Relaxed surfaces of Bi4Sm2Mg2NiCu (R3m)

Miller indices refer to the conventional cell with roughly a = 4.4 Å, c = 44.0 Å. A slab's termination, or an adsorbate's site, needn't be the most stable one. Unless it was free, the lattice is the bulk crystal's, which may come from another functional.

A (01-18) slab (24 Bi, 6 Cu, 12 Mg, 6 Ni and 12 Sm atoms), relaxed in RPBE with the first 38 atoms held:
60
Lattice="9.0968 0 0 0 18.4 0 0 0 25.199" pbc="T T F"
Ni 0.002 2.358 6.978
Cu 4.545 15.952 7.076
Bi 2.25 11.605 7.948
Bi 6.849 11.599 7.939
Bi 6.712 2.249 8.032
Bi 2.388 2.252 8.031
Bi 2.282 7.003 7.995
Bi 6.817 7.002 8.013
Bi 2.094 16.116 8.099
Bi 6.997 16.112 8.094
Mg 9.094 13.573 8.224
Mg 0 0.131 8.323
Sm 0.001 4.7 8.262
Sm 4.548 4.777 8.269
Sm 0.004 9.284 8.287
Sm 4.547 9.319 8.285
Mg 4.553 13.456 8.271
Mg 4.547 18.39 8.285
Ni 2.274 18.393 9.714
Ni 6.823 18.393 9.714
Cu 2.274 13.846 9.751
Cu 6.823 13.846 9.751
Mg 2.274 11.38 11.234
Mg 6.823 11.38 11.234
Bi 0 18.371 11.298
Bi 4.548 18.371 11.298
Sm 2.274 2.41 11.395
Sm 6.823 2.41 11.395
Bi 0 4.692 11.382
Bi 4.548 4.692 11.382
Sm 2.274 7.008 11.393
Sm 6.823 7.008 11.393
Bi 0 9.319 11.4
Bi 4.548 9.319 11.4
Bi 0 13.907 11.392
Bi 4.548 13.907 11.392
Mg 2.274 16.187 11.378
Mg 6.823 16.187 11.378
Ni 0 16.183 12.933
Ni 4.548 16.182 12.931
Cu 4.56 11.563 13.048
Cu 9.082 11.563 13.05
Mg 0.091 8.831 14.27
Mg 4.457 8.838 14.272
Mg 9.073 13.972 14.448
Sm 4.608 0.205 14.508
Sm 9.036 0.202 14.509
Sm 0.062 4.689 14.502
Sm 4.487 4.689 14.503
Mg 4.573 13.972 14.45
Bi 2.275 16.214 14.592
Bi 6.82 16.181 14.567
Bi 2.274 11.527 14.701
Bi 6.822 11.862 14.711
Bi 2.275 2.391 14.767
Bi 6.822 2.481 14.752
Bi 2.276 6.983 14.83
Bi 6.821 6.894 14.888
Cu 6.823 9.414 15.485
Ni 2.275 13.872 15.679

A (01-18) slab (24 Bi, 6 Cu, 12 Mg, 6 Ni and 12 Sm atoms), relaxed in RPBE with the first 38 atoms held:
60
Lattice="9.0968 0 0 0 18.4 0 0 0 25.199" pbc="T T F"
Ni 2.275 13.854 7.016
Cu 6.824 9.411 7.236
Bi 6.821 6.893 7.808
Bi 2.275 2.384 7.935
Bi 6.822 2.471 7.949
Bi 2.276 6.979 7.872
Bi 2.275 11.517 8.02
Bi 6.823 11.849 8.033
Bi 2.274 16.2 8.1
Bi 6.821 16.174 8.131
Sm 4.605 0.194 8.192
Sm 9.039 0.191 8.192
Sm 0.06 4.686 8.195
Sm 4.49 4.686 8.195
Mg 4.573 13.954 8.237
Mg 9.073 13.955 8.24
Mg 0.101 8.839 8.43
Mg 4.447 8.848 8.427
Cu 0 11.598 9.714
Cu 4.548 11.598 9.714
Ni 0 16.145 9.751
Ni 4.548 16.145 9.751
Sm 2.274 2.41 11.304
Sm 6.823 2.41 11.304
Bi 0 4.692 11.317
Bi 4.548 4.692 11.317
Sm 2.274 7.008 11.306
Sm 6.823 7.008 11.306
Bi 0 9.319 11.299
Bi 4.548 9.319 11.299
Bi 0 13.907 11.307
Bi 4.548 13.907 11.307
Mg 2.274 16.187 11.321
Mg 6.823 16.187 11.321
Bi 0 18.371 11.401
Bi 4.548 18.371 11.401
Mg 2.274 11.38 11.465
Mg 6.823 11.38 11.465
Cu 2.268 13.808 12.905
Cu 6.831 13.799 12.895
Ni 2.284 18.389 12.993
Ni 6.813 18.385 12.994
Mg 0 0.119 14.374
Sm 0.001 4.692 14.437
Sm 4.548 4.768 14.43
Sm 0.005 9.274 14.412
Sm 4.547 9.308 14.414
Mg 4.555 13.444 14.409
Mg 4.547 18.376 14.423
Mg 9.094 13.552 14.462
Bi 2.095 16.092 14.583
Bi 6.995 16.084 14.584
Bi 2.39 2.243 14.669
Bi 6.71 2.238 14.668
Bi 2.282 6.993 14.704
Bi 6.817 6.993 14.686
Bi 2.251 11.594 14.745
Bi 6.849 11.588 14.755
Cu 4.545 15.93 15.612
Ni 0.001 2.347 15.722

A (01-18) slab with H added as an adsorbate (24 Bi, 6 Cu, 1 H, 12 Mg, 6 Ni and 12 Sm atoms), relaxed in RPBE with the first 38 atoms held:
61
Lattice="9.0968 0 0 0 18.4 0 0 0 25.199" pbc="T T F"
Ni 2.275 13.854 7.016
Cu 6.824 9.411 7.236
Bi 6.821 6.893 7.808
Bi 2.275 2.384 7.935
Bi 6.822 2.471 7.949
Bi 2.276 6.979 7.872
Bi 2.275 11.517 8.02
Bi 6.823 11.849 8.033
Bi 2.274 16.2 8.1
Bi 6.821 16.174 8.131
Sm 4.605 0.194 8.192
Sm 9.039 0.191 8.192
Sm 0.06 4.686 8.195
Sm 4.49 4.686 8.195
Mg 4.573 13.954 8.237
Mg 9.073 13.955 8.24
Mg 0.101 8.839 8.43
Mg 4.447 8.848 8.427
Cu 0 11.598 9.714
Cu 4.548 11.598 9.714
Ni 0 16.145 9.751
Ni 4.548 16.145 9.751
Sm 2.274 2.41 11.304
Sm 6.823 2.41 11.304
Bi 0 4.692 11.317
Bi 4.548 4.692 11.317
Sm 2.274 7.008 11.306
Sm 6.823 7.008 11.306
Bi 0 9.319 11.299
Bi 4.548 9.319 11.299
Bi 0 13.907 11.307
Bi 4.548 13.907 11.307
Mg 2.274 16.187 11.321
Mg 6.823 16.187 11.321
Bi 0 18.371 11.401
Bi 4.548 18.371 11.401
Mg 2.274 11.38 11.465
Mg 6.823 11.38 11.465
Cu 2.267 13.81 12.906
Cu 6.828 13.803 12.899
Ni 2.271 18.371 12.966
Ni 6.818 18.375 12.977
Mg 4.54 -0.001 14.417
Mg 0 0.174 14.431
Sm 4.54 4.744 14.429
Sm -0.001 9.291 14.409
Sm 4.54 9.356 14.412
Mg 4.553 13.478 14.419
Sm 9.086 4.81 14.521
Mg 9.091 13.603 14.475
Bi 2.347 2.202 14.65
Bi 6.739 2.199 14.647
Bi 2.098 16.108 14.572
Bi 6.985 16.102 14.576
Bi 2.314 7.032 14.698
Bi 6.77 7.035 14.672
Bi 2.236 11.628 14.755
Bi 6.856 11.62 14.769
Cu 4.541 15.957 15.618
Ni 0.015 2.552 15.807
H 8.899 3.864 16.644

A (01-18) slab with H added as an adsorbate (24 Bi, 6 Cu, 1 H, 12 Mg, 6 Ni and 12 Sm atoms), relaxed in RPBE with the first 38 atoms held:
61
Lattice="9.0968 0 0 0 18.4 0 0 0 25.199" pbc="T T F"
Ni 0.002 2.358 6.978
Cu 4.545 15.952 7.076
Bi 2.25 11.605 7.948
Bi 6.849 11.599 7.939
Bi 6.712 2.249 8.032
Bi 2.388 2.252 8.031
Bi 2.282 7.003 7.995
Bi 6.817 7.002 8.013
Bi 2.094 16.116 8.099
Bi 6.997 16.112 8.094
Mg 9.094 13.573 8.224
Mg 0 0.131 8.323
Sm 0.001 4.7 8.262
Sm 4.548 4.777 8.269
Sm 0.004 9.284 8.287
Sm 4.547 9.319 8.285
Mg 4.553 13.456 8.271
Mg 4.547 18.39 8.285
Ni 2.274 18.393 9.714
Ni 6.823 18.393 9.714
Cu 2.274 13.846 9.751
Cu 6.823 13.846 9.751
Mg 2.274 11.38 11.234
Mg 6.823 11.38 11.234
Bi 0 18.371 11.298
Bi 4.548 18.371 11.298
Sm 2.274 2.41 11.395
Sm 6.823 2.41 11.395
Bi 0 4.692 11.382
Bi 4.548 4.692 11.382
Sm 2.274 7.008 11.393
Sm 6.823 7.008 11.393
Bi 0 9.319 11.4
Bi 4.548 9.319 11.4
Bi 0 13.907 11.392
Bi 4.548 13.907 11.392
Mg 2.274 16.187 11.378
Mg 6.823 16.187 11.378
Ni 4.542 16.177 12.907
Ni 9.089 16.176 12.936
Cu 4.612 11.581 12.985
Cu 0.011 11.588 13.07
Mg 0.044 8.825 14.262
Mg 4.424 8.898 14.288
Sm 4.589 0.223 14.506
Sm 9.017 0.2 14.504
Sm 0.047 4.703 14.504
Sm 4.457 4.691 14.502
Mg 4.525 13.964 14.492
Bi 2.276 16.207 14.522
Mg 8.898 14.033 14.632
Bi 6.773 16.205 14.567
Bi 6.808 2.487 14.746
Bi 2.373 11.563 14.655
Bi 6.816 11.809 14.694
Bi 2.25 2.391 14.773
Bi 2.257 7.001 14.824
Bi 6.786 6.886 14.877
Cu 6.804 9.385 15.535
Ni 2.072 13.874 15.683
H 0.705 14.166 16.394

A (01-18) slab with H added as an adsorbate (24 Bi, 6 Cu, 1 H, 12 Mg, 6 Ni and 12 Sm atoms), relaxed in RPBE with the first 38 atoms held:
61
Lattice="9.0968 0 0 0 18.4 0 0 0 25.199" pbc="T T F"
Ni 0.002 2.358 6.978
Cu 4.545 15.952 7.076
Bi 2.25 11.605 7.948
Bi 6.849 11.599 7.939
Bi 6.712 2.249 8.032
Bi 2.388 2.252 8.031
Bi 2.282 7.003 7.995
Bi 6.817 7.002 8.013
Bi 2.094 16.116 8.099
Bi 6.997 16.112 8.094
Mg 9.094 13.573 8.224
Mg 0 0.131 8.323
Sm 0.001 4.7 8.262
Sm 4.548 4.777 8.269
Sm 0.004 9.284 8.287
Sm 4.547 9.319 8.285
Mg 4.553 13.456 8.271
Mg 4.547 18.39 8.285
Ni 2.274 18.393 9.714
Ni 6.823 18.393 9.714
Cu 2.274 13.846 9.751
Cu 6.823 13.846 9.751
Mg 2.274 11.38 11.234
Mg 6.823 11.38 11.234
Bi 0 18.371 11.298
Bi 4.548 18.371 11.298
Sm 2.274 2.41 11.395
Sm 6.823 2.41 11.395
Bi 0 4.692 11.382
Bi 4.548 4.692 11.382
Sm 2.274 7.008 11.393
Sm 6.823 7.008 11.393
Bi 0 9.319 11.4
Bi 4.548 9.319 11.4
Bi 0 13.907 11.392
Bi 4.548 13.907 11.392
Mg 2.274 16.187 11.378
Mg 6.823 16.187 11.378
Ni 4.559 16.174 12.917
Ni 9.087 16.174 12.918
Cu 4.603 11.58 13.049
Cu 9.043 11.582 13.046
Mg 0.073 8.768 14.269
Mg 4.48 8.77 14.271
Sm 4.584 0.168 14.505
Sm 9.062 0.164 14.507
Sm 0.054 4.655 14.502
Sm 4.497 4.655 14.502
Mg 4.619 13.986 14.455
Mg 9.029 13.988 14.453
Bi 2.274 11.368 14.618
Bi 2.275 16.137 14.622
Bi 6.821 16.181 14.58
Bi 6.822 2.441 14.743
Bi 2.275 2.375 14.771
Bi 2.277 6.938 14.808
Bi 6.825 11.876 14.751
Bi 6.823 6.878 14.915
Cu 6.826 9.41 15.48
Ni 2.275 13.719 15.654
H 2.267 12.568 16.624
